Relaxed surfaces of MnB2Mo (Pmmn)

Miller indices refer to the conventional cell with roughly a = 3.0 Å, b = 3.1 Å, c = 8.1 Å. A slab's termination, or an adsorbate's site, needn't be the most stable one. Unless it was free, the lattice is the bulk crystal's, which may come from another functional.

A (111) slab (20 B, 10 Mn and 10 Mo atoms, net moment 25.8 μB), relaxed in r2SCAN:
40
Lattice="4.3243 0 0 2.1162 8.3438 0 0 0 23.7862" pbc="T T F"
B 4.39 1.588 7.33
B 3.29 5.894 7.448
Mn 5.418 6.422 7.519
Mo 2.216 2.19 7.608
B 2.221 4.575 7.821
B 3.353 0.253 7.94
Mo 4.376 3.913 7.962
Mn 3.251 7.98 7.98
B 2.287 0.881 9.367
B 5.5 5.322 9.433
Mo 4.441 1.618 9.607
Mn 3.32 5.881 9.623
Mo 2.274 3.343 9.972
Mn 5.496 7.436 10.033
B 4.432 4.067 10.195
B 3.34 7.976 10.181
B 0.162 0.346 11.494
B 3.385 4.78 11.528
Mo 2.325 1.081 11.673
Mn 5.541 5.317 11.666
Mo 4.483 2.783 12.114
Mn 3.383 6.89 12.121
B 2.322 3.517 12.292
B 5.539 7.427 12.258
B 1.26 4.231 13.605
B 4.492 8.141 13.591
Mo 0.21 0.52 13.814
Mn 3.428 4.772 13.753
Mo 2.368 2.245 14.179
Mn 5.604 6.326 14.163
B 4.522 2.983 14.419
B 3.424 6.886 14.354
B 3.455 3.61 15.847
Mn 1.349 4.227 15.807
Mo 4.548 8.295 15.824
B 2.379 7.633 15.965
Mo 4.592 1.674 16.178
Mn 3.506 5.786 16.267
B 5.635 6.313 16.338
B 2.418 2.276 16.457

A (001) slab (8 B, 4 Mn and 4 Mo atoms, net moment 12 μB), relaxed in r2SCAN:
16
Lattice="3.025 0 0 0 3.09 0 0 0 29.0803" pbc="T T F"
Mn 0.756 2.318 7.226
B 2.269 0.773 7.863
B 0.756 0.773 8.855
Mo 2.269 2.318 9.632
Mo 0.756 0.773 11.4
B 2.269 2.318 12.159
B 0.756 2.318 13.177
Mn 2.269 0.773 13.733
Mn 0.756 2.318 15.348
B 2.269 0.773 15.903
B 0.756 0.773 16.922
Mo 2.269 2.318 17.68
Mo 0.756 0.773 19.449
B 2.269 2.318 20.226
B 0.756 2.318 21.217
Mn 2.269 0.773 21.854

A (013) slab (24 B, 12 Mn and 12 Mo atoms, net moment 31.4 μB), relaxed in r2SCAN:
48
Lattice="3.025 0 0 0 12.2834 0 0 0 25.6999" pbc="T T F"
B 0.756 0.902 7.328
B 2.269 0.246 7.492
B 0.756 6.865 7.557
Mn 0.756 4.659 7.662
Mo 0.756 10.922 7.751
Mn 2.269 2.352 7.938
B 2.269 6.205 7.98
Mo 2.269 8.483 7.978
B 0.756 3.144 9.321
B 0.756 9.152 9.51
Mo 0.756 0.818 9.661
Mn 0.756 6.959 9.736
Mn 2.269 4.719 9.896
Mo 2.269 10.809 9.966
B 2.269 2.473 10.109
B 2.269 8.475 10.269
B 0.756 5.508 11.339
B 0.756 11.469 11.574
Mo 0.756 3.183 11.675
Mn 0.756 9.267 11.722
Mn 2.269 7.048 11.928
Mo 2.269 0.85 11.997
B 2.269 4.852 12.112
B 2.269 10.802 12.331
B 0.756 7.854 13.369
B 0.756 1.521 13.588
Mo 0.756 5.523 13.703
Mn 0.756 11.608 13.772
Mo 2.269 3.189 14.025
Mn 2.269 9.389 13.978
B 2.269 7.188 14.126
B 2.269 0.864 14.361
B 0.756 10.181 15.431
B 0.756 3.9 15.591
Mo 0.756 7.847 15.734
Mn 0.756 1.654 15.804
Mo 2.269 5.555 16.039
Mn 2.269 11.697 15.964
B 2.269 9.504 16.19
B 2.269 3.229 16.379
B 0.756 0.168 17.72
Mo 0.756 10.173 17.722
Mn 0.756 4.021 17.762
Mo 2.269 7.734 17.949
Mn 2.269 1.713 18.038
B 2.269 11.791 18.143
B 0.756 6.127 18.208
B 2.269 5.471 18.372

A (112) slab (24 B, 12 Mn and 12 Mo atoms, net moment 31 μB), relaxed in r2SCAN:
48
Lattice="4.3243 0 0 -0.0919 9.1453 0 0 0 25.3931" pbc="T T F"
B 3.301 4.882 7.409
Mo 0.038 2.891 7.499
Mn 1.102 5.399 7.582
B 2.221 3.559 7.707
B 2.203 8.762 8.15
Mn 3.268 6.791 8.39
Mo 0.107 0.203 8.537
B 1.137 7.386 8.464
Mo 2.287 1.781 9.204
B 1.176 3.856 9.191
Mn 3.317 4.358 9.51
B 0.117 2.442 9.624
B 0.086 7.663 10.005
Mn 1.174 5.766 10.273
Mo 2.234 8.324 10.398
B 3.343 6.257 10.515
B 3.374 2.821 11.064
Mo 0.162 0.746 11.17
Mn 1.209 3.321 11.354
B 2.322 1.415 11.507
B 2.279 6.643 11.941
Mn 3.384 4.752 12.164
Mo 0.115 7.323 12.291
B 1.216 5.237 12.424
B 1.268 1.812 12.969
Mo 2.277 8.872 13.102
Mn 3.424 2.298 13.229
B 0.205 0.407 13.452
B 0.162 5.635 13.886
Mn 1.275 3.729 14.039
Mo 2.322 6.304 14.223
B 3.434 4.229 14.329
B 3.465 0.793 14.878
Mo 0.158 7.871 14.995
Mn 1.31 1.284 15.12
B 2.306 8.533 15.389
B 2.367 4.608 15.769
Mn 3.491 2.692 15.883
B 1.308 3.193 16.202
Mo 0.197 5.269 16.189
Mo 2.377 6.847 16.856
B 1.255 8.81 16.929
Mn 3.541 0.259 17.003
B 0.189 7.434 17.243
B 0.263 3.491 17.687
Mn 1.382 1.651 17.811
Mo 2.446 4.159 17.894
B 3.507 2.168 17.984

A (110) slab (20 B, 10 Mn and 10 Mo atoms, net moment 25.7 μB), relaxed in r2SCAN with the first 16 atoms held:
40
Lattice="4.3243 0 0 0 8.0589 0 0 0 24.3074" pbc="T T F"
B 2.277 2.38 10.532
Mo 0.115 3.145 10.532
Mo 2.277 4.913 10.532
B 0.115 5.679 10.532
Mn 3.381 0.809 11.613
B 1.219 1.363 11.613
B 3.381 6.696 11.613
Mn 1.219 7.25 11.613
B 0.161 2.38 12.694
Mo 2.323 3.145 12.694
Mo 0.161 4.913 12.694
B 2.323 5.679 12.694
Mn 1.265 0.809 13.775
B 3.427 1.363 13.775
B 1.265 6.696 13.775
Mn 3.427 7.25 13.775
Mn 3.249 0.807 7.36
B 1.133 1.388 7.402
B 3.295 6.671 7.402
Mn 1.087 7.252 7.36
B 0.055 2.523 8.155
B 2.217 5.536 8.155
Mo 2.211 3.119 8.419
Mo 0.049 4.94 8.419
Mn 1.162 0.794 9.512
B 3.348 1.387 9.474
B 1.186 6.672 9.474
Mn 3.324 7.265 9.512
Mo 0.207 3.157 14.846
Mo 2.37 4.902 14.846
B 2.357 2.364 14.871
B 0.195 5.695 14.871
Mn 3.511 0.823 15.935
Mn 1.349 7.236 15.935
B 1.305 1.378 16.115
B 3.468 6.681 16.115
Mo 2.439 3.177 16.912
Mo 0.276 4.881 16.912
B 0.269 2.518 17.048
B 2.431 5.541 17.048

A (123) slab (36 B, 18 Mn and 18 Mo atoms, net moment 46.9 μB), relaxed in r2SCAN:
72
Lattice="6.7935 0 0 1.2885 9.0545 0 0 0 25.7268" pbc="T T F"
Mn 7.242 5.407 7.419
B 2.422 4.544 7.78
B 1.134 3.412 7.868
Mo 5.179 0.463 8.04
Mo 3.078 2.372 8.163
B 7.318 7.424 8.243
B 1.776 8.629 8.21
Mn 4.45 4.712 8.542
B 6.5 3.857 8.727
Mn 2.418 6.477 8.715
B 5.182 2.689 8.843
B 5.802 7.74 9.084
Mo 3.805 8.858 9.124
Mo 0.459 1.719 9.227
B 4.464 6.69 9.464
Mn 1.786 4.123 9.834
Mn 6.52 5.857 9.902
B 3.845 3.271 10.094
B 2.498 2.077 10.244
Mo 7.875 8.23 10.35
Mo 4.567 1.081 10.483
B 3.145 7.268 10.595
B 1.778 6.037 10.767
Mn 5.874 3.474 10.946
Mn 3.839 5.221 11.115
B 1.136 2.663 11.298
B 6.591 1.448 11.436
Mo 5.178 7.627 11.55
Mo 1.85 0.446 11.694
B 7.221 6.633 11.821
B 5.884 5.408 11.966
Mn 3.194 2.838 12.18
Mn 1.136 4.604 12.345
B 5.247 2.042 12.535
B 3.897 0.811 12.686
Mo 2.489 6.991 12.772
B 4.536 6.007 13.041
Mo 7.233 8.882 12.955
B 3.186 4.776 13.192
Mn 0.504 2.214 13.382
Mn 5.239 3.98 13.546
B 2.55 1.41 13.761
B 1.212 0.185 13.905
Mo 6.583 6.373 14.033
Mo 4.543 8.245 14.177
B 1.842 5.37 14.29
B 7.297 4.155 14.429
Mn 4.594 1.597 14.612
Mn 2.559 3.344 14.781
B 6.655 0.781 14.96
B 6.576 8.605 15.132
Mo 3.866 5.738 15.244
Mo 1.847 7.643 15.377
B 5.935 4.741 15.483
B 4.588 3.548 15.633
Mn 1.913 0.962 15.825
Mn 6.647 2.695 15.893
B 3.969 0.128 16.262
Mo 1.181 5.099 16.499
Mo 5.917 7.015 16.603
B 3.92 8.133 16.643
B 3.251 4.129 16.884
Mn 6.015 0.341 17.012
B 1.934 2.961 16.999
Mn 3.984 2.106 17.185
B 1.152 7.244 17.517
B 2.404 8.448 17.483
Mo 5.355 4.446 17.564
Mo 3.254 6.355 17.687
B 6.011 2.275 17.946
B 0.505 3.406 17.859
Mn 1.191 1.411 18.308

A (211) slab (32 B, 16 Mn and 16 Mo atoms, net moment 40.8 μB), relaxed in r2SCAN:
64
Lattice="6.8807 0 0 -2.7754 8.1726 0 0 0 24.9209" pbc="T T F"
Mn 5.176 1.074 7.395
Mo 3.735 5.238 7.436
B 3.852 2.806 7.695
B 2.445 7.034 7.749
B -1.137 5.964 7.843
B 0.269 1.74 7.978
Mo -1.078 3.614 8.326
Mn -2.458 7.791 8.319
Mn 2.387 1.357 8.602
Mo 0.961 5.504 8.646
B 1.012 3.024 8.88
B -0.427 7.305 8.877
B 4.408 1.972 9.22
B 3.036 6.314 9.227
Mo 3.04 3.844 9.537
Mn 1.637 7.988 9.573
Mn -0.409 1.531 10.034
Mo -1.808 5.707 10.014
B 5.092 3.197 10.39
B 3.68 7.569 10.384
B 1.635 2.221 10.532
B 0.246 6.562 10.462
Mn 1.637 0.06 10.924
Mo 0.273 4.06 10.909
Mn 3.684 1.766 11.311
Mo 2.291 5.922 11.318
B 2.306 3.414 11.722
B 0.907 7.788 11.666
B 5.737 2.422 11.896
B 4.347 6.778 11.878
Mn 5.74 0.272 12.27
Mo 4.347 4.284 12.271
Mo -0.472 6.147 12.65
Mn 0.909 1.987 12.651
B -0.473 3.653 13.042
B -1.863 8.009 13.025
B 1.569 7.017 13.199
B 2.967 2.643 13.255
Mn 2.966 0.492 13.61
Mo 1.584 4.508 13.603
Mn 5.013 2.198 13.997
Mo 3.601 6.371 14.012
B 5.014 0.037 14.388
B 0.194 2.862 14.537
B 3.628 3.869 14.459
B -1.217 7.234 14.531
Mn 0.178 0.728 14.887
Mo -1.198 4.724 14.907
Mn 2.237 2.443 15.348
Mo 0.834 6.587 15.384
B 2.242 0.286 15.701
B 0.839 4.117 15.694
B 4.301 3.126 16.044
B 2.862 7.406 16.041
Mn 4.263 0.901 16.319
Mo 2.913 4.927 16.275
Mn -0.548 2.64 16.602
Mo -1.929 6.816 16.595
B 6.381 0.518 16.943
B 5.011 4.467 17.078
B 1.429 3.397 17.171
B 0.022 7.624 17.225
Mn 1.474 1.184 17.526
Mo 0.14 5.193 17.485

A (113) slab (28 B, 14 Mn and 14 Mo atoms, net moment 37.7 μB), relaxed in r2SCAN:
56
Lattice="4.3243 0 0 2.0242 10.3441 0 0 0 25.3547" pbc="T T F"
Mn 5.256 9.651 7.265
Mo 4.279 4.545 7.448
B 2.186 1.287 7.51
B 3.151 10.237 7.648
B 3.219 6.509 7.69
B 2.137 5.159 7.762
Mo 4.331 1.764 8.006
Mn 5.346 6.957 8.019
Mo 2.198 3.178 8.948
Mn 3.217 8.274 8.891
B 2.105 10.179 9.121
B 1.092 5.204 9.297
B 5.371 8.693 9.297
B 4.354 3.744 9.473
Mo 2.245 0.416 9.649
Mn 3.235 5.649 9.687
Mo 4.394 1.798 10.687
Mn 5.406 6.905 10.687
B 4.305 8.797 10.779
B 3.287 3.857 10.961
B 3.244 7.343 11.008
B 2.235 2.395 11.142
Mn 1.119 4.292 11.327
Mo 2.145 9.397 11.277
Mo 2.271 0.432 12.384
Mn 3.291 5.554 12.36
B 2.185 7.454 12.492
B 1.178 2.506 12.646
B 5.446 5.986 12.709
B 4.439 1.038 12.862
Mn 3.334 2.938 12.995
Mo 4.353 8.06 12.971
Mn 1.181 4.2 14.028
Mo 2.18 9.439 14.078
B 4.389 6.097 14.212
B 3.38 1.149 14.346
B 3.337 4.635 14.394
B 4.344 10.038 14.576
Mn 1.219 1.587 14.668
Mo 2.23 6.694 14.667
Mn 3.39 2.842 15.667
Mo 4.38 8.076 15.706
B 2.271 4.748 15.881
B 1.208 3.288 16.058
B 3.277 10.143 16.057
B 2.219 8.657 16.233
Mo 4.427 5.314 16.407
Mn 3.407 0.218 16.464
Mn 1.278 1.534 17.336
Mo 2.293 6.727 17.348
B 4.487 3.333 17.592
B 3.405 1.983 17.665
B 5.497 8.599 17.706
B 4.439 7.205 17.845
Mo 2.345 3.946 17.907
Mn 3.392 9.185 18.09

A (012) slab (20 B, 10 Mn and 10 Mo atoms, net moment 25.6 μB), relaxed in r2SCAN:
40
Lattice="3.025 0 0 0 10.1557 0 0 0 26.5985" pbc="T T F"
Mn 0.756 5.851 7.44
B 0.756 8.027 7.612
B 2.269 7.299 7.893
Mo 2.269 9.529 8.358
Mo 0.756 1.772 8.615
B 0.756 4.07 8.659
B 2.269 3.341 8.979
Mn 2.269 5.453 9.527
Mn 0.756 7.686 9.787
B 0.756 9.885 9.997
B 2.269 9.078 10.605
Mo 2.269 1.29 10.751
Mo 0.756 3.597 10.933
B 0.756 5.951 11.072
B 2.269 5.134 11.685
Mn 2.269 7.348 11.953
Mn 0.756 9.574 12.178
B 0.756 1.604 12.471
B 2.269 0.795 13.078
Mo 2.269 3.148 13.217
Mo 0.756 5.5 13.382
B 0.756 7.853 13.52
B 2.269 7.044 14.128
Mn 2.269 9.23 14.421
Mn 0.756 1.301 14.645
B 0.756 3.514 14.914
B 2.269 2.698 15.527
Mo 2.269 5.051 15.665
Mo 0.756 7.358 15.848
B 0.756 9.726 15.993
B 2.269 8.919 16.601
Mn 2.269 0.962 16.812
Mn 0.756 3.195 17.071
B 0.756 5.307 17.62
B 2.269 4.578 17.939
Mo 2.269 6.876 17.984
Mo 0.756 9.275 18.241
B 0.756 1.349 18.705
B 2.269 0.622 18.987
Mn 2.269 2.797 19.158

A (212) slab (32 B, 16 Mn and 16 Mo atoms, net moment 40.8 μB), relaxed in r2SCAN:
64
Lattice="6.8807 0 0 1.3299 8.5046 0 0 0 24.7516" pbc="T T F"
Mn 6.467 2.14 7.399
B 5.146 3.805 7.536
B 1.577 2.911 7.846
Mo 7.072 4.745 7.936
Mo 2.254 6.773 8.032
B 6.559 0.071 8.099
B 4.309 7.579 8.335
Mn 1.655 0.904 8.541
B 2.334 4.341 8.474
Mn 3.698 2.646 8.561
Mo 4.372 5.271 9.024
B 5.742 3.305 9.129
B 3.693 0.504 9.165
Mo 6.394 7.169 9.16
B 1.59 8.083 9.663
Mn 5.736 1.265 9.764
Mn 0.922 3.043 9.924
B 6.412 4.764 10.001
B 2.967 3.822 10.278
Mo 1.599 5.688 10.352
Mo 3.626 7.603 10.522
B 0.908 0.994 10.609
B 4.345 0.014 10.861
Mn 2.973 1.737 11.04
Mn 5.009 3.483 11.157
B 3.638 5.195 11.243
B 7.066 4.229 11.611
Mo 5.687 6.127 11.664
Mo 7.722 8.017 11.781
B 5.013 1.406 11.857
B 1.57 0.448 12.207
Mn 7.064 2.155 12.34
Mn 2.245 3.921 12.411
B 7.739 5.629 12.544
B 4.297 4.67 12.895
Mo 2.917 6.564 12.971
B 2.243 1.847 13.14
Mo 4.952 8.454 13.088
B 5.672 0.881 13.509
Mn 4.301 2.593 13.594
Mn 6.337 4.339 13.712
B 4.964 6.062 13.891
B 1.521 5.082 14.142
Mo 7.014 6.978 14.229
Mo 0.83 0.388 14.4
B 6.343 2.254 14.473
B 2.898 1.312 14.75
Mn 1.507 3.033 14.828
Mn 3.573 4.811 14.987
B 2.169 6.498 15.089
B 3.567 2.771 15.623
B 5.617 5.572 15.586
Mo 4.245 7.412 15.591
Mo 4.937 0.805 15.727
Mn 5.611 3.43 16.191
Mn 7.655 5.172 16.21
B 6.975 1.735 16.278
B 6.331 7.002 16.417
B 2.751 6.005 16.653
Mo 1.505 7.807 16.719
Mo 2.238 1.331 16.816
B 0.852 3.165 16.906
B 4.163 2.271 17.216
Mn 2.842 3.937 17.352

A (121) slab (32 B, 16 Mn and 16 Mo atoms, net moment 41.6 μB), relaxed in r2SCAN:
64
Lattice="6.7935 0 0 2.694 8.1755 0 0 0 25.2113" pbc="T T F"
Mo 3.79 2.718 7.517
B 5.25 6.216 7.483
Mn 2.427 0.178 7.708
B 3.857 5.281 7.801
B 5.812 1.961 7.94
Mn 7.174 6.708 8.094
B 4.532 0.765 8.303
Mo 5.788 4.299 8.399
B 2.438 6.003 8.549
Mo 1.07 2.441 8.783
Mn 6.504 0.026 9.005
B 7.895 4.895 8.996
B 3.13 1.591 9.259
Mn 4.48 6.513 9.492
Mo 3.151 4.083 9.629
B 1.764 0.472 9.775
B 6.549 5.819 10.005
Mo 5.175 2.211 10.135
Mn 6.533 7.994 10.389
B 5.188 4.73 10.505
B 7.228 1.372 10.622
Mn 8.58 6.261 10.758
Mo 7.239 3.849 11.034
B 5.878 0.237 11.156
B 3.835 5.611 11.349
Mo 2.482 1.997 11.448
Mn 3.826 7.761 11.727
B 2.488 4.49 11.844
B 4.535 1.131 12.012
Mn 5.891 6.046 12.128
Mo 4.537 3.633 12.402
B 3.186 0.017 12.511
B 7.942 5.379 12.701
Mo 6.59 1.764 12.809
Mn 7.93 7.526 13.083
B 6.592 4.266 13.2
B 1.845 0.907 13.367
Mn 3.202 5.811 13.485
Mo 1.851 3.399 13.764
B 3.193 7.961 13.862
B 5.25 5.159 14.055
Mo 3.889 1.548 14.177
Mn 5.241 7.311 14.453
B 3.9 4.024 14.589
B 5.939 0.667 14.706
Mn 7.288 5.578 14.822
Mo 5.952 3.186 15.076
B 7.272 7.753 15.206
B 2.57 4.925 15.436
Mo 1.182 1.313 15.583
Mn 2.547 7.059 15.72
B 7.997 3.806 15.952
B 3.232 0.501 16.215
Mn 4.623 5.37 16.207
Mo 3.264 2.955 16.428
B 4.59 7.569 16.662
Mo 5.339 1.098 16.812
B 6.595 4.632 16.908
Mn 6.647 6.864 17.118
B 5.315 3.435 17.271
B 0.477 0.116 17.41
Mn 1.906 5.219 17.503
Mo 7.338 2.678 17.695
B 8.571 7.356 17.729

A (122) slab (32 B, 16 Mn and 16 Mo atoms, net moment 41.8 μB), relaxed in r2SCAN:
64
Lattice="6.7935 0 0 -1.4055 8.5158 0 0 0 24.9172" pbc="T T F"
Mn -0.963 7.023 7.403
Mo -0.316 2.66 7.451
B 1.754 1.877 7.76
B 1.037 6.221 7.908
B 0.507 0.661 7.961
B -0.268 5.062 8.054
Mn 1.007 8.272 8.542
Mo 1.692 4.094 8.562
Mn 3.056 6.5 8.642
Mo 3.802 2.178 8.662
B 5.788 1.09 8.76
B 5.11 5.699 8.95
B 3.792 4.548 9.24
B 4.46 0.082 9.274
Mo 5.851 3.652 9.777
Mn 5.116 7.838 9.816
Mo 1.074 1.74 9.937
Mn 0.357 6.092 9.965
B 3.144 0.829 10.3
B 2.45 5.305 10.383
B 0.373 8.14 10.649
B 1.09 4.152 10.703
Mo 3.148 3.191 11.078
Mn 2.432 7.388 11.105
Mo 5.185 1.309 11.208
Mn 4.483 5.63 11.207
B 0.429 0.37 11.619
B -0.264 4.892 11.688
B 4.474 7.692 11.929
B 5.182 3.697 11.999
Mo 0.437 2.765 12.409
Mn -0.274 6.953 12.41
Mo 2.491 0.859 12.509
Mn 1.796 5.187 12.507
B 3.134 8.444 12.918
B 3.842 4.448 12.988
B 1.786 7.248 13.229
B 2.499 3.255 13.298
Mo 4.537 2.315 13.709
Mn 3.833 6.511 13.711
Mo 6.573 0.433 13.839
Mn 5.884 4.753 13.813
B 0.432 7.988 14.215
B 1.15 4.001 14.268
B -0.928 6.836 14.534
B -0.216 2.796 14.617
Mo 1.854 1.885 14.98
Mn 1.165 6.049 14.952
Mn 3.2 4.303 15.102
Mo 2.466 8.489 15.14
B 5.262 3.542 15.643
B 4.524 7.593 15.677
B 3.206 6.442 15.967
B 3.934 2.535 16.157
Mo 5.92 1.447 16.255
Mn 5.26 5.64 16.275
Mn 0.515 3.869 16.375
Mo -0.17 8.046 16.356
B 1.79 7.078 16.864
B 2.421 2.964 16.956
B 0.486 5.92 17.009
B 1.175 1.748 17.158
Mo 3.244 0.965 17.467
Mn 2.486 5.118 17.515

A (101) slab (16 B, 8 Mn and 8 Mo atoms, net moment 18.8 μB), relaxed in r2SCAN:
32
Lattice="3.09 0 0 0 8.6079 0 0 0 26.1648" pbc="T T F"
B 0.773 5.163 7.436
Mn 2.318 6.552 7.919
Mo 2.318 3.913 8.422
B 2.318 8.556 8.74
Mo 0.773 1.569 9.211
B 0.773 5.52 9.152
Mn 0.773 7.524 9.857
B 0.773 3.985 10.092
B 2.318 0.406 10.412
Mn 2.318 5.464 10.706
Mo 2.318 2.734 11.209
B 2.318 7.5 11.465
B 0.773 4.393 11.877
Mo 0.773 0.552 12.067
Mn 0.773 6.45 12.686
B 0.773 2.912 12.925
B 2.318 7.926 13.239
Mn 2.318 4.387 13.479
Mo 2.318 1.677 14.097
B 2.318 6.445 14.288
B 0.773 3.337 14.7
Mo 0.773 8.103 14.956
Mn 0.773 5.373 15.458
B 0.773 1.824 15.753
B 2.318 6.853 16.073
Mn 2.318 3.313 16.308
Mo 2.318 0.661 16.953
B 2.318 5.317 17.012
B 0.773 2.282 17.425
Mo 0.773 6.925 17.743
Mn 0.773 4.286 18.246
B 2.318 5.675 18.729

A (213) slab (36 B, 18 Mn and 18 Mo atoms, net moment 45.3 μB), relaxed in r2SCAN with the first 28 atoms held:
72
Lattice="6.8807 0 0 -1.4455 9.0308 0 0 0 25.3613" pbc="T T F"
B 0.911 2.002 10.798
B 3.628 6.262 10.927
Mo 2.298 0.105 10.996
Mn 5.016 4.553 11.03
Mn 2.963 2.804 11.153
Mo 5.681 7.252 11.187
B 4.351 1.095 11.256
B 0.188 5.355 11.386
B 5.016 2.615 12.01
B 0.853 6.875 12.139
Mo 6.404 0.718 12.208
Mn 2.241 5.167 12.242
Mn 0.188 3.417 12.366
Mo 2.906 7.865 12.4
B 1.576 1.708 12.468
B 4.293 5.968 12.598
B 2.241 3.228 13.222
Mo 3.628 1.331 13.42
B 4.958 7.488 13.351
Mn -0.535 5.78 13.454
Mn 4.293 4.03 13.578
Mo 0.13 8.478 13.612
B 5.681 2.321 13.681
B 1.518 6.581 13.81
B -0.535 3.841 14.434
Mo 0.853 1.944 14.633
B 2.183 8.101 14.564
Mn 3.571 6.393 14.667
B 5.134 4.36 7.394
Mn 4.463 0.95 7.534
Mn -0.37 2.74 7.468
Mo 2.297 7.278 7.52
Mo 0.196 5.37 7.673
B 4.346 8.181 7.671
B 1.598 3.531 7.828
B 6.52 0.673 8.284
B 2.329 5.03 8.269
Mn 3.695 3.375 8.604
Mo -0.494 7.888 8.627
Mo 4.358 6.024 8.685
Mn 1.655 1.609 8.764
B 1.539 8.886 8.78
B 5.744 4.114 9.04
B 3.669 1.378 9.563
B -0.462 5.66 9.725
Mo 3.611 8.529 9.827
Mn 0.928 3.941 9.867
Mo 1.604 6.626 9.95
B 0.245 0.473 10.032
Mn 5.72 2.176 9.961
B 2.969 4.756 10.144
Mn 1.501 4.639 14.736
Mo 5.686 0.05 14.779
B 2.905 2.923 14.89
B 5.629 7.158 15.001
B 3.571 4.45 15.594
B -0.62 8.726 15.689
Mo 4.946 2.56 15.897
Mn 0.76 6.998 15.908
Mn 5.661 5.222 16.007
Mo 2.903 0.637 16.077
B 0.095 3.534 16.298
B 2.866 7.889 16.293
B 0.839 5.022 16.765
B 5.02 0.388 16.934
Mo 2.216 3.226 16.921
Mn 4.914 7.587 17.019
Mo 0.185 1.24 17.119
Mn 2.761 5.875 17.185
B 4.2 4.228 17.276
B -0.029 8.54 17.298
B 4.737 5.745 17.728

A (122) slab (32 B, 16 Mn and 16 Mo atoms, net moment 42.6 μB), relaxed in r2SCAN:
64
Lattice="6.7935 0 0 -1.4055 8.5158 0 0 0 25.227" pbc="T T F"
B 5.242 5.66 7.47
B 3.848 4.77 7.741
Mn 5.1 7.739 8.013
Mo 5.76 3.673 8.117
Mn 0.387 6.076 8.146
Mo 1.072 1.792 8.237
B 3.133 0.927 8.538
B 2.419 5.295 8.539
B 1.086 4.124 8.726
B 0.445 8.219 8.709
Mo 3.165 3.218 9.224
Mn 2.408 7.388 9.32
Mo 5.165 1.294 9.422
Mn 4.502 5.659 9.548
B 0.441 0.367 9.778
B -0.249 4.869 9.899
B 4.464 7.703 10.125
B 5.192 3.715 10.227
Mo 0.457 2.746 10.584
Mn -0.261 6.95 10.619
Mo 2.483 0.842 10.739
Mn 1.781 5.185 10.703
B 3.131 8.447 11.113
B 3.831 4.44 11.173
B 2.491 3.257 11.465
B 1.781 7.241 11.455
Mo 4.544 2.311 11.896
Mn 3.834 6.512 11.93
Mo 6.578 0.416 12.005
Mn 5.897 4.74 12.034
B 0.433 7.99 12.43
B 1.15 3.999 12.476
B -0.199 2.816 12.797
B -0.916 6.807 12.751
Mo 1.855 1.875 13.222
Mn 1.13 6.067 13.193
Mn 3.194 4.295 13.297
Mo 2.484 8.496 13.331
B 5.247 3.565 13.772
B 4.537 7.55 13.762
B 3.896 2.36 14.114
B 3.196 6.367 14.054
Mo 5.95 1.449 14.488
Mn 5.246 5.621 14.524
Mn 0.495 3.856 14.608
Mo -0.222 8.061 14.643
B 1.836 7.092 15
B 2.564 3.104 15.102
B 0.483 5.937 15.328
B 1.199 1.924 15.449
Mn 2.526 5.147 15.679
Mo 3.268 0.997 15.805
Mn 4.619 3.418 15.907
Mo 3.863 7.588 16.003
B -0.211 2.588 16.518
B -0.852 6.682 16.501
B 5.3 1.363 16.689
B 4.608 5.512 16.688
Mo 0.567 0.499 16.99
Mn -0.153 4.73 17.081
Mo 1.268 7.134 17.11
Mn 1.928 3.067 17.214
B 3.179 6.036 17.486
B 1.785 5.147 17.757
